Relaxed structures from a DFT study of an adlayer of Al(CH3) on Rh(211)

They can include metastable forms and reference structures, such as a clean host or a free molecule. Learned potentials proposed many of the starting structures, and made any amorphous part.

A slab (Al13C13H39Rh72), relaxed in rev-vdW-DF2 with the first 36 atoms held:
137
Lattice="10.4379 0 0 -2.0876 10.227 0 0 0 27.5" pbc="T T F"
Rh 9.394 0.852 6
Rh 7.307 2.557 6
Rh 5.219 4.261 6
Rh 3.131 5.966 6
Rh 1.044 7.67 6
Rh -1.044 9.375 6
Rh 3.479 0 6.778
Rh 1.392 1.704 6.778
Rh -0.696 3.409 6.778
Rh 7.654 5.114 6.778
Rh 5.567 6.818 6.778
Rh 3.479 8.523 6.778
Rh 5.915 0.852 7.556
Rh 3.827 2.557 7.556
Rh 1.74 4.261 7.556
Rh -0.348 5.966 7.556
Rh 8.002 7.67 7.556
Rh 5.915 9.375 7.556
Rh 0 0 8.334
Rh 8.35 1.704 8.334
Rh 6.263 3.409 8.334
Rh 4.175 5.114 8.334
Rh 2.088 6.818 8.334
Rh 0 8.523 8.334
Rh 2.436 0.852 9.112
Rh 0.348 2.557 9.112
Rh 8.698 4.261 9.112
Rh 6.611 5.966 9.112
Rh 4.523 7.67 9.112
Rh 2.436 9.375 9.112
Rh 6.959 0 9.89
Rh 4.871 1.704 9.89
Rh 2.783 3.409 9.89
Rh 0.696 5.114 9.89
Rh -1.392 6.818 9.89
Rh 6.959 8.523 9.89
Rh 9.387 0.845 10.625
Rh 7.3 2.546 10.61
Rh 5.219 4.243 10.607
Rh 3.119 5.946 10.601
Rh 1.026 7.664 10.604
Rh -1.059 9.362 10.611
Rh 3.469 -0.001 11.429
Rh 1.388 1.703 11.448
Rh 9.741 3.406 11.449
Rh 7.656 5.105 11.443
Rh 5.564 6.809 11.434
Rh 3.477 8.516 11.418
Rh 5.928 0.86 12.2
Rh 3.82 2.551 12.238
Rh 8.011 7.675 12.224
Rh 5.911 9.371 12.221
Rh 1.729 4.266 12.251
Rh -0.353 5.95 12.255
Rh 4.198 5.096 12.934
Rh 2.081 6.827 12.912
Rh -0.001 0.028 12.988
Rh 8.364 1.718 12.984
Rh 6.276 3.424 12.984
Rh -0.005 8.533 12.96
Rh 0.343 2.596 13.745
Rh 6.625 5.958 13.723
Rh 2.433 9.378 13.697
Rh 2.381 0.798 13.891
Rh 8.683 4.206 13.933
Rh 4.466 7.605 13.86
Rh 4.897 1.664 14.552
Rh 9.02 6.823 14.611
Rh 6.953 8.48 14.566
Rh 4.827 10.209 14.564
Rh 2.735 3.398 14.676
Al 3.082 5.877 14.943
Rh 0.732 5.164 15.048
Al 0.984 7.589 15.012
Al 9.238 0.678 15.115
Al 7.259 2.498 15.13
Al 5.071 4.097 15.116
Al -1.104 9.328 15.126
H 2.233 9.042 15.999
Al 5.09 8.356 16.141
Al 3.124 1.508 16.156
Al 9.122 5.008 16.274
H 6.774 5.331 16.616
Al 5.978 0.833 16.706
C 5.708 5.093 16.712
H 5.2 6.06 16.682
Al 7.972 7.735 16.703
H 0.517 1.484 16.843
C 9.861 1.515 16.798
H 9.591 2.575 16.83
C 1.845 8.342 16.781
Al 1.665 3.856 16.906
H 7.56 3.463 17.038
H -0.326 10.056 17.103
H 2.788 8.027 17.249
C -1.087 9.282 17.248
C 7.064 2.514 17.271
Al 1.247 6.401 17.415
H 1.305 8.953 17.502
H 9.469 1.038 17.711
H 5.531 4.667 17.708
H 6.181 2.865 17.821
H 3.486 4.485 17.78
H -0.556 8.516 17.818
H 3.675 6.181 17.851
H -1.814 9.763 17.91
H 7.746 2.031 17.976
C 2.981 1.235 18.134
C 2.939 5.401 18.072
C 4.908 8.06 18.113
C 8.775 4.694 18.227
H 5.298 7.092 18.429
H 3.435 0.302 18.477
H 1.963 1.266 18.528
H 9.082 3.694 18.542
H 7.735 4.84 18.53
H 3.544 2.053 18.612
H 3.922 8.183 18.567
H 5.542 8.823 18.579
C 5.815 0.475 18.684
C 7.726 7.456 18.672
C 1.097 3.423 18.794
H -1.058 5.414 18.786
H 0.428 2.564 18.92
H 7.038 6.676 19.003
H 3.121 9.867 19.045
H 6.836 0.339 19.072
H 8.704 7.238 19.109
H 7.395 8.411 19.108
H 5.429 1.392 19.15
H 0.602 4.295 19.233
H 2.825 5.359 19.164
C 0.79 7.049 19.258
H 2.001 3.25 19.393
H 0.072 7.86 19.424
H 1.773 7.441 19.584
H 0.539 6.234 19.952

A slab (Al13C13H39Rh72), relaxed in rev-vdW-DF2 with the first 36 atoms held:
137
Lattice="10.4379 0 0 -2.0876 10.227 0 0 0 27.5" pbc="T T F"
Rh 9.394 0.852 6
Rh 7.307 2.557 6
Rh 5.219 4.261 6
Rh 3.131 5.966 6
Rh 1.044 7.67 6
Rh -1.044 9.375 6
Rh 3.479 0 6.778
Rh 1.392 1.704 6.778
Rh -0.696 3.409 6.778
Rh 7.654 5.114 6.778
Rh 5.567 6.818 6.778
Rh 3.479 8.523 6.778
Rh 5.915 0.852 7.556
Rh 3.827 2.557 7.556
Rh 1.74 4.261 7.556
Rh -0.348 5.966 7.556
Rh 8.002 7.67 7.556
Rh 5.915 9.375 7.556
Rh 0 0 8.334
Rh 8.35 1.704 8.334
Rh 6.263 3.409 8.334
Rh 4.175 5.114 8.334
Rh 2.088 6.818 8.334
Rh 0 8.523 8.334
Rh 2.436 0.852 9.112
Rh 0.348 2.557 9.112
Rh 8.698 4.261 9.112
Rh 6.611 5.966 9.112
Rh 4.523 7.67 9.112
Rh 2.436 9.375 9.112
Rh 6.959 0 9.89
Rh 4.871 1.704 9.89
Rh 2.783 3.409 9.89
Rh 0.696 5.114 9.89
Rh -1.392 6.818 9.89
Rh 6.959 8.523 9.89
Rh 9.386 0.841 10.627
Rh 7.302 2.551 10.605
Rh 5.209 4.251 10.627
Rh 3.125 5.942 10.599
Rh 1.034 7.658 10.618
Rh -1.065 9.364 10.598
Rh 3.47 0.004 11.416
Rh 1.386 1.698 11.446
Rh -0.696 3.406 11.439
Rh 7.651 5.113 11.439
Rh 5.562 6.811 11.447
Rh 3.485 8.514 11.415
Rh 5.933 0.874 12.188
Rh 3.819 2.549 12.228
Rh 1.735 4.272 12.244
Rh 8.014 7.668 12.244
Rh 5.909 9.365 12.229
Rh -0.357 5.954 12.277
Rh 2.12 6.8 12.912
Rh -0.023 8.55 12.911
Rh -0.001 0.015 12.997
Rh 8.365 1.71 12.98
Rh 6.265 3.425 12.98
Rh 4.19 5.115 12.998
Rh 0.347 2.587 13.726
Rh 6.641 5.971 13.727
Rh 2.452 9.395 13.662
Rh 2.365 0.761 13.93
Rh 8.653 4.206 13.86
Rh 4.448 7.583 13.93
Rh 4.87 1.657 14.557
Rh 2.738 3.398 14.587
Rh 6.957 8.477 14.587
Rh 4.825 10.216 14.558
Rh 0.73 5.178 14.826
Rh -1.335 6.864 14.826
Al 1.075 7.708 14.869
Al 9.244 0.684 15.112
Al 7.234 2.467 15.123
Al 5.084 4.079 15.113
Al 3.094 5.88 15.2
Al -1.12 9.321 15.198
H 2.186 9.079 16.046
Al 3.052 1.551 16.159
Al 9.128 4.789 16.156
Al 5.084 8.412 16.159
H 0.62 1.679 16.642
H 9.701 2.73 16.575
H 6.996 4.927 16.58
H 5.705 6.06 16.635
Al 5.892 0.823 16.698
C 9.965 1.676 16.682
C 5.911 4.986 16.682
Al 1.827 4.169 16.79
Al 7.896 7.738 16.79
C 1.647 8.411 16.756
Al 0.297 6.755 17.029
H 7.819 3.172 17.09
H 1.325 0.037 17.197
H 3.952 6.416 17.199
C 7.136 2.346 17.306
C 3.218 5.632 17.409
H 2.438 7.978 17.373
H 1.061 9.092 17.376
C -1.39 9.393 17.411
H 9.655 1.364 17.688
H 5.66 4.627 17.689
H 7.752 1.696 17.938
H 6.377 2.83 17.933
H 3.809 4.864 17.925
H 8.18 9.825 17.926
C 2.813 1.293 18.124
C 4.882 8.126 18.124
C 8.909 4.519 18.155
H 2.571 6.087 18.162
H -0.817 8.85 18.166
H 3.153 0.323 18.495
H 1.792 1.446 18.479
H 9.257 3.537 18.486
H 7.875 4.652 18.483
H 5.237 7.156 18.478
H 3.864 8.263 18.498
H 3.439 2.052 18.611
H 5.502 8.89 18.611
C 5.601 0.466 18.662
C 1.412 3.817 18.718
H -0.94 5.252 18.703
C 7.636 7.259 18.718
H 0.735 2.987 18.941
H 6.966 6.423 18.941
C 0.556 7.07 19.031
H 2.852 9.882 18.984
H 6.589 0.289 19.108
H 5.229 1.399 19.108
H 2.36 3.64 19.246
H 0.98 4.719 19.159
H 8.609 7.027 19.159
H 7.265 8.149 19.246
H 1.625 7.009 19.287
H 0.265 8.099 19.292
H 0.03 6.412 19.733

A slab (Al14C14H42Rh72), relaxed in rev-vdW-DF2 with the first 36 atoms held:
142
Lattice="10.4379 0 0 -2.0876 10.227 0 0 0 27.5" pbc="T T F"
Rh 9.394 0.852 6
Rh 7.307 2.557 6
Rh 5.219 4.261 6
Rh 3.131 5.966 6
Rh 1.044 7.67 6
Rh -1.044 9.375 6
Rh 3.479 0 6.778
Rh 1.392 1.704 6.778
Rh -0.696 3.409 6.778
Rh 7.654 5.114 6.778
Rh 5.567 6.818 6.778
Rh 3.479 8.523 6.778
Rh 5.915 0.852 7.556
Rh 3.827 2.557 7.556
Rh 1.74 4.261 7.556
Rh -0.348 5.966 7.556
Rh 8.002 7.67 7.556
Rh 5.915 9.375 7.556
Rh 0 0 8.334
Rh 8.35 1.704 8.334
Rh 6.263 3.409 8.334
Rh 4.175 5.114 8.334
Rh 2.088 6.818 8.334
Rh 0 8.523 8.334
Rh 2.436 0.852 9.112
Rh 0.348 2.557 9.112
Rh 8.698 4.261 9.112
Rh 6.611 5.966 9.112
Rh 4.523 7.67 9.112
Rh 2.436 9.375 9.112
Rh 6.959 0 9.89
Rh 4.871 1.704 9.89
Rh 2.783 3.409 9.89
Rh 0.696 5.114 9.89
Rh -1.392 6.818 9.89
Rh 6.959 8.523 9.89
Rh 9.379 0.848 10.616
Rh 7.301 2.547 10.607
Rh 5.215 4.242 10.61
Rh 3.121 5.941 10.591
Rh 1.031 7.656 10.592
Rh -1.065 9.364 10.593
Rh 3.473 0.001 11.417
Rh 1.387 1.704 11.438
Rh 9.739 3.413 11.449
Rh 7.654 5.111 11.438
Rh 5.564 6.811 11.431
Rh 3.479 8.515 11.42
Rh 5.926 0.87 12.206
Rh 8.01 7.671 12.238
Rh 5.918 9.356 12.232
Rh 3.811 2.543 12.253
Rh 1.745 4.258 12.256
Rh -0.372 5.947 12.292
Rh 4.185 5.101 12.929
Rh 2.091 6.803 12.885
Rh -0.015 8.543 12.891
Rh 10.428 0.029 12.955
Rh 8.376 1.714 12.997
Rh 6.273 3.407 12.962
Rh 0.39 2.62 13.724
Rh 6.657 5.975 13.717
Rh 2.429 9.384 13.682
Rh 2.367 0.818 13.896
Rh 8.643 4.215 13.922
Rh 4.461 7.565 13.876
Rh 4.814 10.177 14.538
Rh 4.849 1.639 14.603
Rh 6.952 8.466 14.638
Al 1.005 7.614 14.867
Al 5.103 4.123 14.993
Rh 0.625 5.107 14.983
Al 3.001 5.831 14.971
Rh 9.026 6.897 15.046
Al -1.103 9.31 15.004
Al 9.241 0.632 15.105
Al 7.206 2.412 15.116
Rh 2.773 3.374 15.056
H 6.277 5.695 16.003
H 2.121 9.028 16.021
Al 5.026 8.313 16.12
Al 3.035 1.259 16.25
H -0.555 2.73 16.163
Al 8.866 4.838 16.257
H 0.719 1.486 16.456
C -0.346 1.72 16.562
Al 5.876 0.721 16.683
C 5.809 4.98 16.721
C 1.531 8.402 16.73
Al 1.191 3.691 16.892
H 8.063 2.801 17.066
Al 0.201 6.764 17.052
Al 7.801 7.779 17.128
H 6.615 4.442 17.219
H 0.856 9.099 17.237
C 7.269 2.086 17.293
H 3.254 6.52 17.27
Al 3.995 4.053 17.433
H 5.405 5.688 17.456
H 2.266 8.049 17.455
H 9.772 1.597 17.593
H -1.461 10.137 17.712
H 7.819 1.3 17.832
H 6.639 2.62 18.007
H 1.928 5.629 18.009
C 3.017 5.694 17.956
C 4.842 8.1 18.079
C 8.264 9.436 18.133
C 2.598 0.977 18.183
C 8.808 4.359 18.212
H 7.316 9.98 18.286
H 1.575 1.262 18.426
H 3.825 8.283 18.425
H 9.245 3.39 18.457
H 5.142 7.128 18.466
C 5.456 0.343 18.606
H 7.803 4.372 18.639
H 5.485 8.847 18.561
H 0.67 10.209 18.609
H 3.245 1.656 18.744
H 9.378 5.107 18.763
C 1.16 3.553 18.898
C 7.378 6.846 18.889
H 2.681 9.759 18.858
H 5.05 1.259 19.036
H 3.335 6.013 18.963
H 6.753 5.955 18.999
C 0.306 7.14 19.022
H 6.411 0.159 19.116
H -1.813 9.159 19.135
C 4.765 3.604 19.242
H -0.264 8.054 19.233
H 0.527 2.733 19.265
H 2.162 3.388 19.309
H 0.792 4.481 19.348
H 1.358 7.351 19.266
H 5.684 3.031 19.395
H 8.335 6.636 19.379
H 6.92 7.65 19.482
H 4.981 4.625 19.607
H -0.042 6.371 19.723
H 4.021 3.191 19.94

A slab (Al14C14H42Rh72), relaxed in rev-vdW-DF2 with the first 36 atoms held:
142
Lattice="10.4379 0 0 -2.0876 10.227 0 0 0 27.5" pbc="T T F"
Rh 9.394 0.852 6
Rh 7.307 2.557 6
Rh 5.219 4.261 6
Rh 3.131 5.966 6
Rh 1.044 7.67 6
Rh -1.044 9.375 6
Rh 3.479 0 6.778
Rh 1.392 1.704 6.778
Rh -0.696 3.409 6.778
Rh 7.654 5.114 6.778
Rh 5.567 6.818 6.778
Rh 3.479 8.523 6.778
Rh 5.915 0.852 7.556
Rh 3.827 2.557 7.556
Rh 1.74 4.261 7.556
Rh -0.348 5.966 7.556
Rh 8.002 7.67 7.556
Rh 5.915 9.375 7.556
Rh 0 0 8.334
Rh 8.35 1.704 8.334
Rh 6.263 3.409 8.334
Rh 4.175 5.114 8.334
Rh 2.088 6.818 8.334
Rh 0 8.523 8.334
Rh 2.436 0.852 9.112
Rh 0.348 2.557 9.112
Rh 8.698 4.261 9.112
Rh 6.611 5.966 9.112
Rh 4.523 7.67 9.112
Rh 2.436 9.375 9.112
Rh 6.959 0 9.89
Rh 4.871 1.704 9.89
Rh 2.783 3.409 9.89
Rh 0.696 5.114 9.89
Rh -1.392 6.818 9.89
Rh 6.959 8.523 9.89
Rh 9.379 0.848 10.616
Rh 7.301 2.547 10.607
Rh 5.215 4.242 10.61
Rh 3.12 5.941 10.591
Rh 1.031 7.656 10.592
Rh -1.065 9.364 10.592
Rh 3.473 0 11.417
Rh 1.387 1.704 11.438
Rh 9.739 3.413 11.449
Rh 7.654 5.111 11.438
Rh 5.564 6.811 11.431
Rh 3.479 8.515 11.419
Rh 5.926 0.87 12.206
Rh 8.009 7.671 12.238
Rh 5.917 9.356 12.232
Rh 3.811 2.543 12.253
Rh 1.745 4.258 12.256
Rh -0.372 5.947 12.293
Rh 4.185 5.101 12.929
Rh 2.091 6.803 12.884
Rh -0.015 8.543 12.891
Rh 10.427 0.028 12.955
Rh 8.376 1.714 12.997
Rh 6.273 3.407 12.963
Rh 0.39 2.619 13.724
Rh 6.656 5.975 13.717
Rh 2.429 9.384 13.682
Rh 2.367 0.818 13.895
Rh 8.643 4.216 13.924
Rh 4.461 7.565 13.875
Rh 4.814 10.177 14.539
Rh 4.848 1.639 14.603
Rh 6.951 8.466 14.637
Al 1.001 7.612 14.866
Al 5.101 4.124 14.994
Rh 0.624 5.105 14.986
Al 3 5.831 14.97
Rh 9.024 6.896 15.05
Al -1.103 9.31 15.004
Al 9.242 0.633 15.105
Al 7.206 2.412 15.116
Rh 2.772 3.373 15.057
H 6.275 5.694 16.006
H 2.131 9.02 16.02
Al 5.024 8.312 16.12
Al 3.034 1.257 16.248
H -0.551 2.73 16.165
Al 8.865 4.837 16.26
H 0.718 1.483 16.465
C -0.347 1.718 16.563
Al 5.874 0.72 16.682
C 5.807 4.978 16.724
C 1.535 8.397 16.728
Al 1.193 3.692 16.896
H 8.061 2.802 17.065
Al 0.203 6.762 17.052
Al 7.799 7.778 17.131
H 6.614 4.439 17.22
H 0.866 9.099 17.236
C 7.266 2.087 17.291
H 3.25 6.511 17.275
Al 3.996 4.049 17.438
H 5.405 5.686 17.461
H 2.268 8.037 17.451
H 9.765 1.595 17.593
H -1.468 10.137 17.723
H 7.816 1.303 17.833
H 6.634 2.622 18.003
H 1.925 5.622 18.021
C 3.014 5.687 17.965
C 4.841 8.095 18.079
C 8.255 9.437 18.139
C 2.6 0.971 18.181
C 8.809 4.356 18.214
H 7.306 9.981 18.285
H 1.578 1.256 18.427
H 3.823 8.28 18.423
H 9.245 3.387 18.457
H 5.139 7.123 18.466
C 5.458 0.34 18.606
H 7.803 4.369 18.642
H 5.483 8.841 18.563
H 0.673 10.202 18.607
H 3.248 1.649 18.743
H 9.379 5.104 18.766
C 1.159 3.542 18.902
C 7.377 6.841 18.891
H 2.684 9.756 18.859
H 5.053 1.256 19.038
H 6.754 5.948 18.999
H 3.334 6.008 18.97
C 0.304 7.141 19.022
H 6.414 0.156 19.114
H -1.83 9.159 19.143
C 4.767 3.598 19.246
H -0.281 8.045 19.235
H 0.525 2.72 19.264
H 2.161 3.377 19.312
H 1.353 7.365 19.263
H 5.689 3.028 19.398
H 0.79 4.469 19.356
H 8.333 6.632 19.382
H 6.917 7.643 19.484
H 4.979 4.62 19.612
H -0.031 6.365 19.721
H 4.024 3.181 19.942

A slab (Al14C14H42Rh72), relaxed in rev-vdW-DF2 with the first 36 atoms held:
142
Lattice="10.4379 0 0 -2.0876 10.227 0 0 0 27.5" pbc="T T F"
Rh 9.394 0.852 6
Rh 7.307 2.557 6
Rh 5.219 4.261 6
Rh 3.131 5.966 6
Rh 1.044 7.67 6
Rh -1.044 9.375 6
Rh 3.479 0 6.778
Rh 1.392 1.704 6.778
Rh -0.696 3.409 6.778
Rh 7.654 5.114 6.778
Rh 5.567 6.818 6.778
Rh 3.479 8.523 6.778
Rh 5.915 0.852 7.556
Rh 3.827 2.557 7.556
Rh 1.74 4.261 7.556
Rh -0.348 5.966 7.556
Rh 8.002 7.67 7.556
Rh 5.915 9.375 7.556
Rh 0 0 8.334
Rh 8.35 1.704 8.334
Rh 6.263 3.409 8.334
Rh 4.175 5.114 8.334
Rh 2.088 6.818 8.334
Rh 0 8.523 8.334
Rh 2.436 0.852 9.112
Rh 0.348 2.557 9.112
Rh 8.698 4.261 9.112
Rh 6.611 5.966 9.112
Rh 4.523 7.67 9.112
Rh 2.436 9.375 9.112
Rh 6.959 0 9.89
Rh 4.871 1.704 9.89
Rh 2.783 3.409 9.89
Rh 0.696 5.114 9.89
Rh -1.392 6.818 9.89
Rh 6.959 8.523 9.89
Rh 9.379 0.848 10.616
Rh 7.301 2.547 10.607
Rh 5.215 4.242 10.61
Rh 3.121 5.941 10.591
Rh 1.031 7.656 10.592
Rh -1.065 9.364 10.593
Rh 3.473 0.001 11.417
Rh 1.387 1.704 11.438
Rh 9.739 3.413 11.449
Rh 7.654 5.111 11.438
Rh 5.564 6.811 11.431
Rh 3.479 8.515 11.42
Rh 5.926 0.87 12.206
Rh 8.01 7.671 12.238
Rh 5.918 9.356 12.232
Rh 3.811 2.543 12.253
Rh 1.745 4.258 12.256
Rh -0.372 5.947 12.292
Rh 4.185 5.101 12.929
Rh 2.091 6.803 12.885
Rh -0.015 8.543 12.891
Rh 10.428 0.029 12.955
Rh 8.376 1.714 12.997
Rh 6.273 3.407 12.962
Rh 0.39 2.62 13.723
Rh 6.657 5.975 13.717
Rh 2.429 9.384 13.682
Rh 2.367 0.818 13.896
Rh 8.643 4.215 13.923
Rh 4.461 7.565 13.876
Rh 4.814 10.177 14.538
Rh 4.849 1.639 14.603
Rh 6.952 8.466 14.638
Al 1.004 7.614 14.867
Al 5.103 4.123 14.994
Rh 0.625 5.107 14.983
Al 3.001 5.831 14.971
Rh 9.026 6.897 15.047
Al -1.103 9.31 15.005
Al 9.241 0.632 15.105
Al 7.206 2.412 15.116
Rh 2.773 3.374 15.055
H 6.275 5.698 16.006
H 2.124 9.027 16.02
Al 5.026 8.313 16.12
Al 3.035 1.26 16.249
H -0.554 2.73 16.161
Al 8.866 4.838 16.258
H 0.719 1.486 16.458
C -0.346 1.72 16.562
Al 5.877 0.721 16.683
C 5.808 4.98 16.722
C 1.532 8.402 16.729
Al 1.191 3.692 16.892
H 8.063 2.803 17.067
Al 0.202 6.765 17.052
Al 7.801 7.779 17.13
H 6.617 4.442 17.218
H 0.857 9.101 17.234
C 7.268 2.088 17.292
H 3.254 6.52 17.27
Al 3.995 4.053 17.435
H 5.404 5.685 17.46
H 2.266 8.049 17.455
H 9.771 1.599 17.593
H -1.465 10.138 17.718
H 7.818 1.303 17.834
H 6.636 2.622 18.004
H 1.927 5.63 18.008
C 3.015 5.694 17.956
C 4.842 8.099 18.078
C 8.258 9.438 18.136
C 2.598 0.976 18.183
C 8.809 4.359 18.213
H 7.309 9.982 18.282
H 1.576 1.261 18.427
H 3.825 8.283 18.425
H 9.246 3.39 18.458
H 5.141 7.127 18.466
C 5.458 0.343 18.606
H 7.803 4.372 18.64
H 5.485 8.846 18.562
H 0.671 10.208 18.608
H 3.246 1.655 18.744
H 9.379 5.108 18.764
C 1.161 3.553 18.899
C 7.376 6.845 18.891
H 2.683 9.76 18.86
H 5.053 1.26 19.037
H 3.332 6.013 18.963
H 6.752 5.953 19
C 0.303 7.145 19.021
H 6.414 0.159 19.116
H -1.826 9.162 19.14
C 4.765 3.604 19.244
H -0.265 8.062 19.228
H 0.527 2.734 19.265
H 2.163 3.388 19.309
H 0.794 4.483 19.348
H 1.355 7.354 19.266
H 5.688 3.036 19.396
H 8.332 6.635 19.382
H 6.917 7.648 19.482
H 4.975 4.625 19.61
H -0.049 6.38 19.724
H 4.024 3.185 19.941

A slab (Al14C14H42Rh72), relaxed in rev-vdW-DF2 with the first 36 atoms held:
142
Lattice="10.4379 0 0 -2.0876 10.227 0 0 0 27.5" pbc="T T F"
Rh 9.394 0.852 6
Rh 7.307 2.557 6
Rh 5.219 4.261 6
Rh 3.131 5.966 6
Rh 1.044 7.67 6
Rh -1.044 9.375 6
Rh 3.479 0 6.778
Rh 1.392 1.704 6.778
Rh -0.696 3.409 6.778
Rh 7.654 5.114 6.778
Rh 5.567 6.818 6.778
Rh 3.479 8.523 6.778
Rh 5.915 0.852 7.556
Rh 3.827 2.557 7.556
Rh 1.74 4.261 7.556
Rh -0.348 5.966 7.556
Rh 8.002 7.67 7.556
Rh 5.915 9.375 7.556
Rh 0 0 8.334
Rh 8.35 1.704 8.334
Rh 6.263 3.409 8.334
Rh 4.175 5.114 8.334
Rh 2.088 6.818 8.334
Rh 0 8.523 8.334
Rh 2.436 0.852 9.112
Rh 0.348 2.557 9.112
Rh 8.698 4.261 9.112
Rh 6.611 5.966 9.112
Rh 4.523 7.67 9.112
Rh 2.436 9.375 9.112
Rh 6.959 0 9.89
Rh 4.871 1.704 9.89
Rh 2.783 3.409 9.89
Rh 0.696 5.114 9.89
Rh -1.392 6.818 9.89
Rh 6.959 8.523 9.89
Rh 9.388 0.846 10.629
Rh 7.302 2.544 10.606
Rh 5.216 4.24 10.605
Rh 3.118 5.944 10.594
Rh 1.023 7.664 10.602
Rh -1.061 9.368 10.602
Rh 3.469 0.003 11.428
Rh 7.657 5.104 11.432
Rh 5.562 6.809 11.425
Rh 3.473 8.516 11.419
Rh 1.394 1.702 11.454
Rh -0.696 3.411 11.455
Rh 5.924 0.865 12.21
Rh 1.74 4.257 12.239
Rh 8.01 7.678 12.221
Rh 5.91 9.37 12.215
Rh 3.811 2.538 12.261
Rh -0.364 5.948 12.265
Rh 4.178 5.093 12.915
Rh 2.075 6.808 12.897
Rh -0.017 8.552 12.934
Rh 0.006 0.036 12.99
Rh 8.38 1.719 12.989
Rh 6.281 3.405 12.958
Rh 0.41 2.638 13.749
Rh 6.631 5.957 13.698
Rh 2.421 9.388 13.688
Rh 4.444 7.574 13.852
Rh 2.358 0.806 13.986
Rh 8.671 4.187 13.963
Rh 4.867 1.651 14.615
Rh 9.013 6.83 14.65
Rh 6.927 8.466 14.562
Rh 4.816 10.183 14.55
Al 3.022 5.831 14.931
Al 0.976 7.586 14.92
Al 5.106 4.132 14.983
Al 9.222 0.651 15.087
Al 7.218 2.443 15.117
Rh 2.772 3.375 15.129
Al -1.14 9.279 15.127
Rh 0.666 5.134 15.168
H 6.224 5.75 15.939
H 2.187 8.987 15.938
Al 5.03 8.297 16.103
Al 3.146 1.3 16.313
Al 8.93 5.022 16.279
H 0.643 1.52 16.412
H 9.675 2.676 16.392
Al 5.958 0.743 16.699
C 10.013 1.659 16.65
C 5.805 5.052 16.703
Al 7.891 7.712 16.727
C 1.634 8.428 16.734
Al 1.109 3.489 16.913
H 7.934 3.03 17.065
H -0.781 10.153 17.074
H 6.641 4.569 17.203
H 0.961 9.141 17.206
C 7.23 2.231 17.316
Al 0.868 6.536 17.272
Al 4.032 4.083 17.423
H 5.372 5.768 17.414
H 3.021 6.463 17.374
C -1.403 9.297 17.354
H 2.438 8.235 17.451
H 9.783 1.398 17.684
H 7.84 1.554 17.929
H 8.213 9.759 17.919
H 6.509 2.73 17.97
C 3.012 5.648 18.113
C 4.846 8.054 18.066
H -0.775 8.756 18.065
C 8.758 4.566 18.245
C 2.737 1.003 18.27
H 2.022 5.23 18.332
H 1.688 1.154 18.534
H 9.145 3.578 18.502
H 5.215 7.11 18.463
H 3.848 8.197 18.479
H 5.473 8.836 18.512
C 5.596 0.341 18.634
H 3.024 0.027 18.672
H 7.748 4.626 18.664
C 7.593 7.259 18.664
H 3.313 1.75 18.825
H -1.077 5.294 18.797
C 1.042 3.401 18.934
H 6.918 6.444 18.936
H 2.866 9.73 18.913
H 6.569 0.205 19.127
H 5.151 1.236 19.071
H 3.363 6.062 19.068
H 8.564 7.029 19.108
C 0.599 7.072 19.194
H 7.237 8.175 19.159
H 0.412 2.561 19.262
C 4.787 3.672 19.252
H 2.03 3.25 19.383
H 0.617 4.298 19.398
H 5.512 2.898 19.519
H 5.267 4.64 19.491
H 1.556 7.557 19.453
H -0.19 7.786 19.455
H 0.495 6.218 19.879
H 3.946 3.578 19.959
